Relaxed structures: Ag(111) on CaWO4(112) (scheelite structure)

The metal film is strained to fit the substrate, and the learned potential PET-MAD placed it. DFT then relaxed the substrate's upper half and the film's two nearest planes, with the rest of the film rigid.

The substrate's slab alone (12 Ca, 48 O and 12 W atoms), relaxed in r2SCAN+rVV10:
72
Lattice="-7.3773 0 0 0 -13.4627 0 0 0 29.6869" pbc="T T F"
O -1.74 -7.587 5.5
O -1.74 -0.855 5.5
O -1.425 -11.318 6.403
O -1.425 -4.587 6.403
O -7.004 -9.097 6.609
O -7.004 -2.366 6.609
O -5.85 -11.704 6.784
O -5.85 -4.973 6.784
W -7.329 -10.735 7.193
W -1.892 -7.398 7.193
W -7.329 -4.004 7.193
W -1.892 -0.667 7.193
Ca -3.603 -10.877 7.294
Ca -5.668 -7.293 7.32
Ca -3.603 -4.145 7.294
Ca -5.668 -0.562 7.32
O -3.421 -13.168 7.413
O -3.421 -6.436 7.413
O -2.31 -9.011 7.883
O -2.31 -2.28 7.883
O -0.388 -13.437 7.971
O -0.388 -6.705 7.971
O -5.164 -9.42 8.538
O -5.164 -2.688 8.538
O -0.259 -10.734 8.974
O -0.259 -4.003 8.974
O -5.17 -13.426 9.501
O -5.17 -6.694 9.501
O -3.374 -11.176 9.597
O -3.374 -4.445 9.597
O -2.223 -7.053 10.017
O -2.223 -0.321 10.017
W -3.689 -12.795 10.288
Ca 0 -12.795 10.288
W -5.533 -9.43 10.288
Ca -1.844 -9.43 10.288
W -3.689 -6.064 10.288
Ca 0 -6.064 10.288
W -5.533 -2.698 10.288
Ca -1.844 -2.698 10.288
O -6.985 -8.433 10.573
O -6.985 -1.702 10.573
O -5.848 -11.045 10.99
O -5.848 -4.313 10.99
O -4.051 -8.801 11.074
O -4.051 -2.069 11.074
O -1.585 -11.49 11.601
O -1.585 -4.759 11.601
O -4.058 -12.806 12.037
O -4.058 -6.075 12.037
O -1.454 -8.787 12.603
O -1.454 -2.056 12.603
O -6.912 -13.21 12.698
O -6.912 -6.479 12.698
O -5.797 -9.053 13.176
O -5.797 -2.322 13.176
Ca -5.618 -11.345 13.288
Ca -3.552 -8.2 13.256
Ca -5.618 -4.614 13.288
Ca -3.552 -1.468 13.256
W -1.892 -11.489 13.383
W -7.329 -8.094 13.386
W -1.892 -4.757 13.383
W -7.329 -1.362 13.386
O -3.37 -10.519 13.791
O -3.37 -3.788 13.791
O -2.22 -13.125 13.967
O -2.22 -6.394 13.967
O -0.419 -10.905 14.174
O -0.419 -4.174 14.174
O -0.114 -7.905 15.078
O -0.114 -1.174 15.078

The strained film alone (56 Ag atoms), relaxed in r2SCAN+rVV10:
56
Lattice="-7.3773 0 0 0 -13.4627 0 0 0 29.6869" pbc="T T F"
Ag -4.955 -12.598 17.223
Ag -2.321 -11.636 17.223
Ag -7.063 -10.675 17.223
Ag -4.428 -9.713 17.223
Ag -1.794 -8.752 17.223
Ag -6.536 -7.79 17.223
Ag -3.901 -6.828 17.223
Ag -1.267 -5.867 17.223
Ag -6.009 -4.905 17.223
Ag -3.374 -3.943 17.223
Ag -0.74 -2.982 17.223
Ag -5.482 -2.02 17.223
Ag -2.847 -1.059 17.223
Ag -0.213 -0.097 17.223
Ag -1.851 -13.207 19.581
Ag -6.593 -12.245 19.581
Ag -3.958 -11.284 19.581
Ag -1.324 -10.322 19.581
Ag -6.066 -9.36 19.581
Ag -3.431 -8.399 19.581
Ag -0.797 -7.437 19.581
Ag -5.539 -6.476 19.581
Ag -2.904 -5.514 19.581
Ag -0.27 -4.552 19.581
Ag -5.012 -3.591 19.581
Ag -2.377 -2.629 19.581
Ag -7.12 -1.667 19.581
Ag -4.485 -0.706 19.581
Ag -3.486 -12.858 21.919
Ag -0.851 -11.897 21.919
Ag -5.594 -10.935 21.919
Ag -2.959 -9.973 21.919
Ag -0.324 -9.012 21.919
Ag -5.067 -8.05 21.919
Ag -2.432 -7.089 21.919
Ag -7.175 -6.127 21.919
Ag -4.54 -5.165 21.919
Ag -1.905 -4.204 21.919
Ag -6.648 -3.242 21.919
Ag -4.013 -2.28 21.919
Ag -1.378 -1.319 21.919
Ag -6.121 -0.357 21.919
Ag -5.067 -12.538 24.272
Ag -2.432 -11.576 24.272
Ag -7.175 -10.614 24.272
Ag -4.54 -9.653 24.272
Ag -1.905 -8.691 24.272
Ag -6.648 -7.73 24.272
Ag -4.013 -6.768 24.272
Ag -1.378 -5.806 24.272
Ag -6.121 -4.845 24.272
Ag -3.486 -3.883 24.272
Ag -0.851 -2.922 24.272
Ag -5.594 -1.96 24.272
Ag -2.959 -0.998 24.272
Ag -0.324 -0.037 24.272
